Relaxed structures: F-43m GaP(100) on Fm-3m LiF(100)

2 cells of GaP(100) on 4 of LiF(100), with [001] along [011]; the film is strained by +3.2% and +3.2% in the plane and −3.0% along its normal. The learned potential PET-MAD placed the film on the substrate, for up to three pairs of terminations. DFT then relaxed up to 6 Å on each side of the interface, with the rest of the substrate held and the rest of the film rigid, and the same atoms of each slab alone.

The interface (36 F, 14 Ga, 36 Li and 14 P atoms), relaxed in r2SCAN+rVV10:
100
Lattice="5.6093 0 0 0 5.6093 0 0 0 48" pbc="T T F"
F 1.407 1.402 6.53
F 4.212 1.402 6.53
F 1.407 4.207 6.53
F 4.212 4.207 6.53
Li 0.002 2.803 6.612
Li 2.806 2.803 6.612
Li 0.002 5.607 6.612
Li 2.806 5.607 6.612
Li 1.407 1.404 8.546
Li 4.211 1.404 8.546
Li 1.407 4.209 8.546
Li 4.211 4.209 8.546
F 0.003 0 8.556
F 2.807 0 8.556
F 0.003 2.804 8.556
F 2.807 2.804 8.556
Li 0 0 10.545
Li 2.805 0 10.545
F 1.402 1.402 10.545
F 4.207 1.402 10.545
Li 0 2.805 10.545
Li 2.805 2.805 10.545
F 1.402 4.207 10.545
F 4.207 4.207 10.545
F 0 0 12.529
F 2.805 0 12.529
Li 1.402 1.402 12.529
Li 4.207 1.402 12.529
F 0 2.805 12.529
F 2.805 2.805 12.529
Li 1.402 4.207 12.529
Li 4.207 4.207 12.529
Li 0 0 14.512
Li 2.805 0 14.512
F 1.402 1.402 14.512
F 4.207 1.402 14.512
Li 0 2.805 14.512
Li 2.805 2.805 14.512
F 1.402 4.207 14.512
F 4.207 4.207 14.512
F 0 0 16.495
F 2.805 0 16.495
Li 1.402 1.402 16.495
Li 4.207 1.402 16.495
F 0 2.805 16.495
F 2.805 2.805 16.495
Li 1.402 4.207 16.495
Li 4.207 4.207 16.495
Li 2.804 0 18.483
Li 5.607 0.001 18.477
F 1.402 1.402 18.481
F 4.207 1.402 18.488
Li 2.804 2.804 18.478
Li 5.608 2.805 18.484
F 1.402 4.207 18.473
F 4.207 4.207 18.481
Li 1.402 4.209 20.414
Li 1.401 1.403 20.499
Li 4.207 1.403 20.463
F 0.018 2.823 20.478
F 2.787 2.822 20.471
Li 4.206 4.207 20.499
F 0.017 5.593 20.471
F 2.786 5.591 20.478
Li 5.559 0.049 22.413
F 1.402 1.403 22.437
F 4.207 1.403 22.374
Li 2.854 2.755 22.413
F 4.207 4.207 22.437
Li 2.856 0.052 22.542
Li 5.557 2.753 22.544
F 1.402 4.208 22.781
Ga 1.402 4.208 24.959
P 2.942 0.14 25.381
P 5.47 2.669 25.381
Ga 1.402 1.405 26.769
Ga 4.206 4.209 26.769
P 5.608 0.003 28.098
P 2.804 2.806 28.1
Ga 4.206 1.404 29.42
Ga 1.401 4.209 29.42
P 2.804 0.002 30.746
P 5.609 2.807 30.746
Ga 1.402 1.404 32.065
Ga 4.206 4.209 32.065
P 5.609 0.002 33.383
P 2.804 2.807 33.383
Ga 4.206 1.404 34.701
Ga 1.402 4.209 34.701
P 2.804 0.002 36.019
P 5.609 2.807 36.019
Ga 1.406 1.409 37.336
Ga 4.207 4.209 37.335
P 0.003 0.006 38.642
P 2.803 2.81 38.649
Ga 4.209 1.405 39.989
Ga 1.402 4.216 39.995
P 2.663 0.152 41.4
P 0.143 2.668 41.398
Ga 4.205 4.212 41.502

The strained slab of F-43m GaP(100) alone (14 Ga and 14 P atoms), relaxed in r2SCAN+rVV10:
28
Lattice="5.6093 0 0 0 5.6093 0 0 0 30.24" pbc="T T F"
Ga 1.401 4.212 6.933
P 2.945 0.147 7.091
P 5.465 2.667 7.091
Ga 1.4 1.407 8.507
Ga 4.205 4.212 8.507
P 5.602 0.009 9.85
P 2.808 2.804 9.849
Ga 4.204 1.405 11.171
Ga 1.399 4.21 11.164
P 2.802 0.002 12.486
P 5.607 2.807 12.486
Ga 1.4 1.405 13.805
Ga 4.204 4.209 13.805
P 5.607 0.002 15.123
P 2.802 2.807 15.123
Ga 4.204 1.405 16.441
Ga 1.4 4.209 16.441
P 2.802 0.002 17.759
P 5.607 2.807 17.759
Ga 1.404 1.409 19.075
Ga 4.205 4.209 19.075
P 0.001 0.006 20.382
P 2.801 2.81 20.389
Ga 4.207 1.406 21.729
Ga 1.4 4.216 21.735
P 2.662 0.152 23.14
P 0.141 2.669 23.138
Ga 4.203 4.212 23.242

The interface (36 F, 14 Ga, 36 Li and 14 P atoms), relaxed in r2SCAN+rVV10:
100
Lattice="5.6093 0 0 0 5.6093 0 0 0 51.2" pbc="T T F"
F 1.407 1.402 6.711
F 4.212 1.402 6.711
F 1.407 4.207 6.711
F 4.212 4.207 6.711
Li 0.002 2.803 6.793
Li 2.806 2.803 6.793
Li 0.002 5.607 6.793
Li 2.806 5.607 6.793
F 0.003 0 8.738
F 2.807 0 8.738
Li 1.407 1.404 8.727
Li 4.211 1.404 8.727
F 0.003 2.804 8.738
F 2.807 2.804 8.738
Li 1.407 4.209 8.727
Li 4.211 4.209 8.727
Li 0 0 10.727
Li 2.805 0 10.727
F 1.402 1.402 10.727
F 4.207 1.402 10.727
Li 0 2.805 10.727
Li 2.805 2.805 10.727
F 1.402 4.207 10.727
F 4.207 4.207 10.727
F 0 0 12.71
F 2.805 0 12.71
Li 1.402 1.402 12.71
Li 4.207 1.402 12.71
F 0 2.805 12.71
F 2.805 2.805 12.71
Li 1.402 4.207 12.71
Li 4.207 4.207 12.71
Li 0 0 14.693
Li 2.805 0 14.693
F 1.402 1.402 14.693
F 4.207 1.402 14.693
Li 0 2.805 14.693
Li 2.805 2.805 14.693
F 1.402 4.207 14.693
F 4.207 4.207 14.693
F 0 0 16.676
F 2.805 0 16.676
Li 1.402 1.402 16.676
Li 4.207 1.402 16.676
F 0 2.805 16.676
F 2.805 2.805 16.676
Li 1.402 4.207 16.676
Li 4.207 4.207 16.676
Li 2.804 0 18.666
Li 5.609 0 18.665
F 1.402 1.402 18.667
F 4.206 1.403 18.667
Li 0 2.804 18.666
Li 2.804 2.804 18.665
F 1.402 4.207 18.668
F 4.206 4.206 18.667
F 5.607 0.001 20.65
F 2.805 0.001 20.654
Li 1.401 1.402 20.664
Li 4.205 1.403 20.665
F 2.804 2.803 20.658
F 5.608 2.803 20.654
Li 1.402 4.206 20.664
Li 4.205 4.205 20.665
Li 2.803 0 22.612
Li 0.002 2.804 22.614
Li 2.797 2.796 22.621
Li 5.606 5.609 22.597
F 1.396 1.395 22.662
F 4.208 1.399 22.681
F 1.397 4.213 22.663
F 4.21 4.208 22.658
P 2.821 3.378 25.617
Ga 3.444 1.892 27.15
Ga 1.333 4 27.146
P 2.361 0.184 28.376
P 5.24 2.914 28.378
Ga 3.849 4.402 29.673
Ga 1.015 1.568 29.76
P 5.221 0.163 31.049
P 2.443 2.994 31.03
Ga 3.828 1.574 32.359
Ga 1.023 4.379 32.359
P 2.426 0.172 33.677
P 5.23 2.976 33.677
Ga 1.023 1.574 34.995
Ga 3.828 4.379 34.995
P 5.23 0.172 36.314
P 2.426 2.976 36.314
Ga 3.828 1.574 37.632
Ga 1.023 4.379 37.632
P 2.425 0.172 38.928
P 5.229 2.979 38.961
Ga 1.044 1.554 40.257
Ga 3.807 4.403 40.264
P 5.233 0.175 41.601
P 2.426 2.972 41.6
Ga 4.189 1.93 42.826
Ga 0.675 4.024 42.822
P 5.19 3.028 44.496

The strained slab of F-43m GaP(100) alone (14 Ga and 14 P atoms), relaxed in r2SCAN+rVV10:
28
Lattice="5.6093 0 0 0 5.6093 0 0 0 32" pbc="T T F"
P 2.437 2.974 6.494
Ga 3.499 1.966 8.156
Ga 1.43 4.035 8.157
P 2.466 0.193 9.383
P 5.266 3.002 9.382
Ga 1.044 1.581 10.721
Ga 3.877 4.413 10.726
P 2.46 2.996 12.039
P 5.266 0.193 12.052
Ga 3.862 1.594 13.363
Ga 1.058 4.398 13.363
P 2.46 0.191 14.681
P 5.265 2.996 14.681
Ga 1.058 1.594 15.999
Ga 3.862 4.398 15.999
P 5.265 0.191 17.317
P 2.46 2.996 17.317
Ga 3.862 1.594 18.635
Ga 1.058 4.398 18.635
P 2.459 0.192 19.931
P 5.263 2.999 19.964
Ga 1.078 1.574 21.26
Ga 3.841 4.423 21.268
P 5.268 0.194 22.604
P 2.46 2.991 22.604
Ga 4.224 1.95 23.829
Ga 0.709 4.043 23.825
P 5.224 3.048 25.5
